Relaxed structures: amorphous C92Si8 at 3.323 g/cm³

A learned potential made each cell by melting and quenching, and DFT then relaxed it at 0 K.

A cell of the glass, at a fixed density (C92Si8), relaxed in r2SCAN+rVV10:
100
Lattice="8.7262 0 0 0 8.7262 0 0 0 8.7262" pbc="T T T"
C 7.224 6.523 0.033
C 1.554 1.168 0.159
C 7.561 5.011 0.222
C 0.273 1.981 0.594
C 1.596 4.847 0.577
C 5.828 6.995 0.569
C 7.677 1.175 0.676
C 8.358 7.349 0.709
C 2.095 3.429 0.858
C 3.452 6.753 1.074
Si 4.808 4.359 1.269
C 3.578 8.131 1.335
C 7.643 8.576 1.384
C 4.937 1.36 1.464
C 4.754 6.134 1.561
C 0.866 2.842 1.725
C 7.535 4.713 1.728
C 6.238 7.934 1.682
Si 2.186 0.593 1.842
Si 6.556 2.052 1.808
C 3.246 3.436 1.817
C 1.081 5.347 1.876
C 0.272 6.655 1.93
C 6.365 3.834 1.959
C 3.745 2.015 2.128
C 4.883 8.682 2.092
C 0.151 4.119 2.233
C 7.735 6.047 2.612
C 0.843 7.885 2.685
C 8.301 0.001 2.811
C 6.653 7.052 2.847
C 1.251 1.907 2.944
C 2.786 4.054 3.051
C 5.368 6.371 3.147
C 1.792 5.139 3.211
C 8.707 1.325 3.33
C 5.945 3.867 3.338
C 6.483 1.665 3.54
C 4.04 2.152 3.632
C 0.463 4.474 3.75
C 4.746 8.647 3.661
C 7.239 8.132 3.827
C 5.445 2.63 3.937
C 5.479 5.108 3.907
C 7.798 2.032 4.022
C 8.027 5.393 3.971
C 2.278 6.281 4.049
C 1.434 7.619 4.035
C 3.095 3.199 4.146
C 6.134 0.415 4.163
C 4.692 7.248 4.173
C 1.728 2.531 4.265
C 6.81 4.567 4.269
C 3.811 0.865 4.371
C 3.628 6.294 4.621
C 0.701 3.503 4.933
Si 1.976 0.644 4.977
C 4.518 5.068 4.999
C 7.803 7.683 5.15
C 8.061 2.839 5.222
C 8.234 6.256 5.16
C 0.553 7.288 5.217
C 5.7 2.662 5.428
C 3.613 3.84 5.362
C 6.836 3.761 5.492
C 2.496 6.067 5.545
C 5.882 1.135 5.653
C 4.368 1.021 5.804
Si 5.288 7.349 5.95
C 4.355 2.658 6.107
C 2.641 4.647 6.171
C 1.29 4.036 6.344
C 5.273 5.574 6.289
C 1.721 7.084 6.296
C 8.026 1.838 6.421
C 7.031 7.995 6.442
C 7.955 5.752 6.537
C 6.676 4.829 6.586
C 2.359 8.414 6.593
C 6.93 0.778 6.692
C 0.702 1.415 6.656
C 3.888 8.499 6.69
C 0.501 5.163 7.161
C 1.229 2.764 7.269
C 7.722 7.035 7.382
Si 3.883 5.164 7.503
C 1.214 0.275 7.64
C 1.323 6.482 7.597
C 7.418 2.753 7.695
Si 4.172 2.505 7.884
C 6.607 4.113 7.926
C 0.354 7.585 8.062
C 6.757 1.409 8.167
C 0.062 3.044 8.245
C 5.068 4.023 8.311
C 2.313 2.465 8.362
Si 4.595 8.306 8.399
C 0.232 4.555 8.483
C 5.244 1.244 8.645
C 2.546 5.979 8.659

A cell of the glass, at a fixed density (C92Si8), relaxed in r2SCAN+rVV10:
100
Lattice="8.7262 0 0 0 8.7262 0 0 0 8.7262" pbc="T T T"
C 1.784 4.188 0.062
Si 3.632 7.973 0.092
Si 0.847 0.279 0.25
C 1.084 2.871 0.256
C 0.988 5.412 0.323
C 7.155 6.795 0.325
Si 6.731 4.972 0.471
Si 7.047 1.419 0.718
C 5.102 8.709 0.925
C 4.272 3.238 0.969
C 2.969 4.088 1.097
C 3.404 5.546 1.246
C 7.946 7.52 1.186
C 2.197 8.454 1.33
C 8.104 0.213 1.517
C 0.553 2.527 1.522
C 5.382 4.118 1.636
C 0.382 5.443 1.716
Si 4.315 1.58 1.769
C 7.848 4.652 1.997
C 4.7 5.475 2.01
C 2.681 0.947 2.193
C 0.121 6.905 2.157
Si 5.382 7.281 2.164
C 1.554 7.459 2.341
C 1.735 2.23 2.389
C 8.19 3.176 2.363
C 2.405 3.713 2.381
C 6.847 2.349 2.52
C 2.377 6.172 2.461
C 1.464 4.92 2.669
C 5.799 3.369 2.894
C 8.095 0.282 3.182
C 4.587 2.601 3.335
C 3.535 3.805 3.414
C 4.199 5.263 3.408
C 7.295 5.274 3.358
C 6.738 6.749 3.423
C 8.019 7.473 3.483
C 3.998 7.764 3.529
C 2.958 0.215 3.619
C 3.237 6.371 3.637
C 7.035 1.333 3.704
C 1.151 2.074 3.724
C 1.631 8.263 3.734
C 0.083 3.138 3.785
C 0.599 0.652 3.961
C 6.25 4.363 3.981
C 0.815 4.537 3.986
C 8.458 5.411 4.339
C 5.187 5.369 4.475
C 5.769 0.715 4.619
C 4.694 1.799 4.648
C 2.929 3.669 4.715
C 5.886 6.759 4.675
C 8.716 6.814 4.668
C 4.918 7.892 4.687
C 2.156 2.38 4.774
C 7.771 2.593 4.79
C 3.181 1.21 4.861
C 1.889 4.725 5.019
C 2.451 6.205 4.956
C 1.402 7.345 4.967
C 6.59 3.582 5.193
C 0.215 0.606 5.514
C 5.259 2.822 5.644
C 8.056 5.603 5.736
C 3.989 3.71 5.806
C 4.489 5.14 5.796
C 6.335 0.493 5.952
C 8.678 2.042 5.958
C 1.307 2.666 6.035
C 7.672 0.055 6.093
C 3.443 6.253 6.089
C 4.397 7.531 6.166
C 1.367 8.43 6.151
C 2.753 0.665 6.301
C 1.335 4.216 6.339
C 6.877 4.735 6.3
C 5.794 6.912 6.551
C 5.586 5.469 6.741
C 0.229 5.109 6.849
C 2.288 2.001 6.999
C 5.737 2.232 6.984
C 3.933 8.712 7.017
C 5.38 0.739 7.145
C 3.292 3.233 7.075
C 7.954 7.969 7.143
C 2.365 4.347 7.417
C 2.731 5.833 7.429
Si 7.649 2.51 7.515
C 7.734 4.36 7.546
C 0.673 7.735 7.458
C 1.119 6.23 7.76
C 6.695 7.564 7.848
Si 4.746 3.394 8.053
C 5.116 5.216 8.115
C 1.49 1.819 8.231
C 6.021 0.168 8.405
C 3.765 6.083 8.565

A cell of the glass, at a fixed density (C92Si8), relaxed in r2SCAN+rVV10:
100
Lattice="8.7262 0 0 0 8.7262 0 0 0 8.7262" pbc="T T T"
C 5.149 3.778 0.1
C 1.348 4.059 0.065
C 0.556 1.664 0.336
C 6.403 6.035 0.333
C 1.792 8.052 0.394
C 5.399 1.033 0.526
C 0.918 5.438 0.504
C 5.926 8.327 0.521
C 3.97 6.499 0.631
C 7.459 3.868 0.736
C 3.805 3.858 0.788
C 3.185 7.797 0.848
C 7.488 5.278 0.944
C 0.94 0.406 0.994
C 3.963 1.343 1.098
C 6.53 1.842 1.066
C 6.134 3.321 1.111
C 5.39 7.029 1.054
C 0.995 2.998 1.154
C 3.666 5.266 1.511
Si 7.622 7.813 1.481
C 8.551 3.696 1.749
C 0.05 5.259 1.708
C 3.58 2.702 1.799
C 3.595 0.126 1.927
C 0.258 0.092 2.215
C 2.077 2.953 2.181
C 5.716 3.687 2.531
C 6.783 1.574 2.597
Si 2.285 4.802 2.6
C 5.403 7.163 2.615
Si 4.89 5.348 2.936
C 4.715 8.484 2.897
C 4.46 2.964 3.046
C 8.134 1.008 3.088
C 0.625 5.529 3.062
C 8.188 3.401 3.163
C 1.093 8.03 3.157
Si 2.408 0.532 3.327
C 6.763 3.061 3.338
C 6.774 7.207 3.27
C 5.65 0.847 3.416
C 1.666 2.25 3.465
C 1.036 6.778 3.644
C 0.14 2.157 3.698
C 0.011 4.493 4.026
C 5.008 2.009 4.194
C 2.928 4.396 4.228
Si 7.159 0.086 4.42
C 6.691 6.225 4.539
C 2.114 3.173 4.652
C 5.271 5.536 4.719
C 3.357 0.255 4.792
C 6.145 2.993 4.75
C 7.843 5.261 4.845
C 8.676 2.348 5.237
C 0.777 3.646 5.16
C 2.991 5.442 5.24
C 4.294 1.237 5.303
C 4.115 6.226 5.396
Si 1.039 7.181 5.437
C 5.468 4.327 5.591
C 7.109 2.49 5.811
C 6.785 7.042 5.824
C 8.108 7.853 5.772
C 2.363 8.51 5.765
Si 3.199 2.502 5.984
C 6.709 1.105 6.146
C 8.338 5.342 6.103
Si 0.891 0.977 6.333
C 5.275 0.731 6.403
C 0.786 4.424 6.429
C 4.363 3.747 6.505
C 2.194 5.257 6.549
C 5.517 7.897 6.631
C 4.263 6.981 6.701
C 7.204 5.961 6.804
C 6.299 4.763 6.881
C 2.918 7.705 6.987
C 6.752 3.327 7.098
C 1.801 6.616 7.098
C 8.493 8.486 7.121
C 3.371 4.697 7.35
C 7.332 0.598 7.477
C 5.249 2.924 7.57
C 0.514 3.488 7.648
C 1.16 2.088 7.732
C 4.904 1.433 7.795
C 2.611 2.348 7.763
C 4.229 5.891 7.891
C 6.393 8.097 7.862
C 7.196 6.8 8.012
C 7.787 3.164 8.137
C 5.514 5.129 8.182
C 3.451 1.246 8.341
C 2.937 8.523 8.252
C 2.797 3.773 8.399
C 8.47 7.436 8.364
C 1.068 6.741 8.464
C 7.711 1.705 8.664

A cell of the glass, at a fixed density (C92Si8), relaxed in r2SCAN+rVV10:
100
Lattice="8.7262 0 0 0 8.7262 0 0 0 8.7262" pbc="T T T"
C 7.304 4.192 0.001
C 4.678 3.808 0.102
C 5.488 5.986 0.134
C 5.225 0.225 0.226
Si 5.078 2.012 0.221
C 2.219 4.49 0.351
C 3.295 7.562 0.379
C 0.217 8.579 0.355
C 0.968 3.717 0.548
C 7.716 0.401 0.559
C 5.883 4.561 0.603
C 1.975 1.643 0.688
C 0.109 5.964 0.746
C 6.479 7.025 0.791
C 1.677 5.846 0.91
C 7.62 1.824 1.017
C 8.534 4.553 0.957
C 4.304 6.529 0.976
C 3.505 4.117 1.113
C 1.384 0.356 1.173
C 3.437 1.705 1.178
C 1.247 2.698 1.544
C 7.624 6.463 1.538
C 2.589 8.236 1.525
C 6.256 2.005 1.701
C 4.991 8.689 1.736
C 3.674 5.461 1.834
C 5.3 7.264 1.854
C 8.711 2.055 2.044
C 3.573 0.476 2.056
C 3.496 2.883 2.066
C 5.916 4.515 2.111
C 2.285 5.925 2.329
C 5.961 0.748 2.437
C 0.729 0.814 2.485
C 7.088 5.315 2.52
C 8.297 4.452 2.588
C 5.973 3.092 2.702
C 2.181 7.352 2.68
C 2.197 2.841 2.768
C 4.705 5.208 2.815
C 8.314 3.009 3.106
C 4.569 2.9 3.198
C 5.307 6.573 3.23
Si 0.356 7.934 3.29
C 1.795 1.436 3.408
C 3.041 0.59 3.565
C 1.749 5.256 3.68
C 6.239 0.501 3.759
C 6.998 2.858 3.822
C 4.134 4.207 3.826
C 0.226 5.173 3.821
C 6.664 6.019 3.795
C 2.526 3.951 3.931
C 2.98 7.829 3.906
C 8.058 6.557 4.092
C 4.449 7.276 4.265
Si 4.361 1.466 4.433
C 7.024 1.472 4.378
Si 0.707 2.419 4.62
C 5.331 8.54 4.75
C 7.061 3.836 5.027
C 6.22 5.118 5.004
Si 2.201 6.498 5.041
C 8.518 4.298 5.069
C 4.731 4.713 5.104
C 0.253 8.524 5.156
C 8.111 1.141 5.287
C 2.379 3.193 5.318
C 4.017 6.106 5.318
C 8.204 7.2 5.456
C 3.7 2.437 5.884
C 5.744 8.217 6.162
C 1.282 0.184 6.255
C 4.778 3.635 6.259
C 0.46 6.389 6.288
C 6.934 7.192 6.317
C 6.559 3.39 6.441
C 8.687 4.958 6.402
C 6.43 5.766 6.56
Si 3.071 0.717 6.739
Si 1.425 3.861 6.696
C 4.065 6.567 6.74
C 7.755 1.019 6.787
C 4.38 7.999 6.812
C 6.875 8.47 7.133
C 0.557 0.835 7.248
C 7.317 4.678 7.173
C 6.914 2.204 7.328
C 5.156 5.747 7.406
C 4.366 4.354 7.492
C 2.869 6.062 7.48
C 2.817 4.68 7.657
Si 0.522 7.11 8.029
C 1.322 1.773 8.065
C 0.529 2.941 8.098
C 4.057 8.486 8.183
C 7.693 2.749 8.445
C 2.24 6.783 8.519
C 6.575 8.373 8.676

A cell of the glass, at a fixed density (C92Si8), relaxed in r2SCAN+rVV10:
100
Lattice="8.7262 0 0 0 8.7262 0 0 0 8.7262" pbc="T T T"
C 5.817 5.258 0.03
C 4.655 0.527 0.101
C 4.362 5.654 0.168
C 6.184 7.579 0.176
C 2.229 8.259 0.195
C 7.389 8.546 0.151
C 8.541 7.612 0.358
Si 5.447 3.559 0.519
C 4.009 1.582 0.568
C 1.432 3.123 0.553
C 8.097 6.197 0.594
C 3.652 4.341 0.731
C 6.639 6.166 0.8
C 7.15 2.761 0.876
C 5.039 8.13 0.928
C 1.04 1.792 1.116
C 4.132 6.876 1.15
C 0.701 4.199 1.182
C 2.683 7.182 1.166
C 1.976 0.692 1.359
Si 6.91 1.004 1.505
C 0.15 6.804 1.683
C 3.306 1.309 1.819
C 8.274 3.378 1.852
C 1.567 6.347 1.875
C 3.141 4.46 1.999
C 5.445 0.074 2.232
C 1.75 4.872 2.243
C 6.489 5.661 2.324
C 0.271 2.137 2.412
C 2.246 7.401 2.595
C 1.542 8.675 2.631
C 4.538 6.737 2.684
C 4.199 0.645 2.846
C 8.036 1.051 2.908
C 3.94 2.034 2.916
C 5.122 5.461 2.873
C 8.231 7.366 2.867
Si 7.282 4.15 3.071
C 4.117 4.433 3.076
C 4.723 3.07 3.17
C 6.925 6.88 3.171
C 5.662 7.682 3.19
C 0.186 8.617 3.207
C 3.349 7.163 3.517
C 1.227 2.069 3.582
C 6.057 2.978 3.797
C 1.827 4.534 3.808
C 1.525 0.655 3.953
C 3.759 8.498 4.045
C 1.918 3.055 4.118
C 3.287 4.867 4.315
Si 6.975 1.466 4.398
C 8.139 4.696 4.545
C 0.749 5.272 4.511
C 5.098 8.018 4.58
C 3.425 6.273 4.735
Si 6.75 5.96 4.845
C 2.67 0.297 4.999
C 2.76 2.824 5.348
C 1.027 6.274 5.326
C 4.776 6.718 5.315
C 5.881 0.252 5.377
Si 5.613 3.701 5.438
C 3.788 3.958 5.409
C 3.276 1.462 5.81
C 2.377 6.556 5.791
C 7.971 1.885 5.879
Si 8.675 3.606 5.938
C 4.849 1.086 6.235
C 2.299 8.042 6.22
C 7.441 6.847 6.307
C 1.659 3.185 6.399
C 0.192 6.84 6.371
C 6.695 8.195 6.548
C 0.15 0.801 6.678
C 5.595 2.319 6.736
C 4.864 6.594 6.719
C 0.84 8.175 6.72
C 3.853 4.283 6.884
Si 6.62 5.261 7.124
C 2.352 5.739 7.15
C 1.241 1.81 7.237
C 7.056 1.919 7.163
C 2.686 1.359 7.256
C 2.409 4.187 7.265
C 4.563 0.109 7.449
C 5.557 7.702 7.408
C 7.49 0.472 7.453
C 3.89 5.751 7.465
C 3.017 8.635 7.522
C 4.652 3.1 7.602
C 8.1 4.23 7.63
C 1.079 6.21 7.778
C 3.454 2.347 8.178
C 7.82 2.796 8.221
C 0.998 7.694 8.229
C 0.54 2.256 8.485
C 2.656 3.553 8.615
C 0.198 5.167 8.63

A cell of the glass, at a fixed density (C92Si8), relaxed in r2SCAN+rVV10:
100
Lattice="8.7262 0 0 0 8.7262 0 0 0 8.7262" pbc="T T T"
C 5.569 3.581 0.001
C 1.169 6.92 0.144
C 8.376 1.07 0.291
C 7.168 0.098 0.402
C 4.233 4.247 0.371
C 4.585 8.673 0.458
C 3.396 6.392 0.569
C 1.912 8.181 0.631
Si 8.106 2.908 0.713
C 1.952 5.777 0.716
C 8.464 6.661 0.671
C 3.39 7.859 1.019
Si 3.289 2.869 1.168
C 6.434 3.506 1.243
C 5.819 6.002 1.151
C 4.346 5.547 1.252
C 7.682 7.741 1.334
C 5.816 0.055 1.401
C 0.378 1.013 1.671
C 8.67 5.665 1.732
C 1.239 5.315 1.905
C 6.321 7.321 1.883
C 6.363 4.903 2.007
C 1.274 8.538 1.988
C 0.507 2.44 2.149
C 1.926 3.056 2.311
C 8.52 8.514 2.324
Si 5.297 2.686 2.528
C 7.698 5.093 2.484
C 3.584 8.102 2.487
C 5.65 0.839 2.745
C 4.114 5.562 2.754
C 1.66 4.43 2.99
C 4.171 0.617 3.119
C 5.318 4.724 3.14
C 2.199 8.158 3.15
C 4.461 7.041 3.239
C 5.972 7.315 3.449
Si 2.829 1.986 3.569
C 0.161 2.5 3.565
C 2.774 5.35 3.579
C 7.96 4.668 3.811
C 8.104 8.659 3.756
C 6.457 0.041 3.856
C 2.333 6.874 4.023
C 0.534 3.962 4.055
C 8.623 1.352 4.256
C 2.309 0.448 4.429
Si 6.511 3.559 4.396
C 3.58 3.21 4.537
C 3.756 7.325 4.483
C 3.811 0.159 4.56
C 5.583 5.071 4.563
C 7.797 5.902 4.747
C 6.361 6.299 4.721
C 8.597 7.281 4.807
C 3.188 4.619 4.86
C 1.402 7.136 5.161
C 6.15 0.527 5.319
C 4.43 5.205 5.474
C 0.757 4.237 5.56
C 4.649 0.773 5.675
C 8.656 1.445 5.678
C 4.237 6.732 5.691
C 1.723 8.56 5.733
C 2.098 4.813 5.922
Si 7.027 2.128 6.041
C 8.21 5.157 6.05
Si 4.134 2.6 6.072
C 5.727 6.972 6.08
C 8.125 7.736 6.171
C 1.91 6.274 6.295
C 6.675 8.183 6.283
C 0.337 0.216 6.428
Si 0.844 2.614 6.735
C 4.814 4.375 6.71
C 3.156 6.942 6.764
C 7.483 4.132 6.946
C 4.174 0.279 7.035
C 8.37 6.391 7.021
C 2.753 8.451 6.959
C 2.627 2.679 7.219
C 2.475 4.223 7.318
C 1.03 6.244 7.486
C 6.401 1.554 7.611
C 6.118 4.45 7.558
C 5.305 6.712 7.614
C 6.45 0.062 7.707
C 3.79 4.751 7.738
C 0.597 0.873 7.806
C 3.856 6.237 7.861
C 5.136 8.157 7.906
C 8.716 3.896 8.009
C 1.29 4.83 8.094
C 1.969 0.463 8.235
C 5.367 2.159 8.229
C 7.639 6.27 8.258
C 4.213 1.209 8.35
C 6.274 5.929 8.412
C 2.842 1.759 8.471
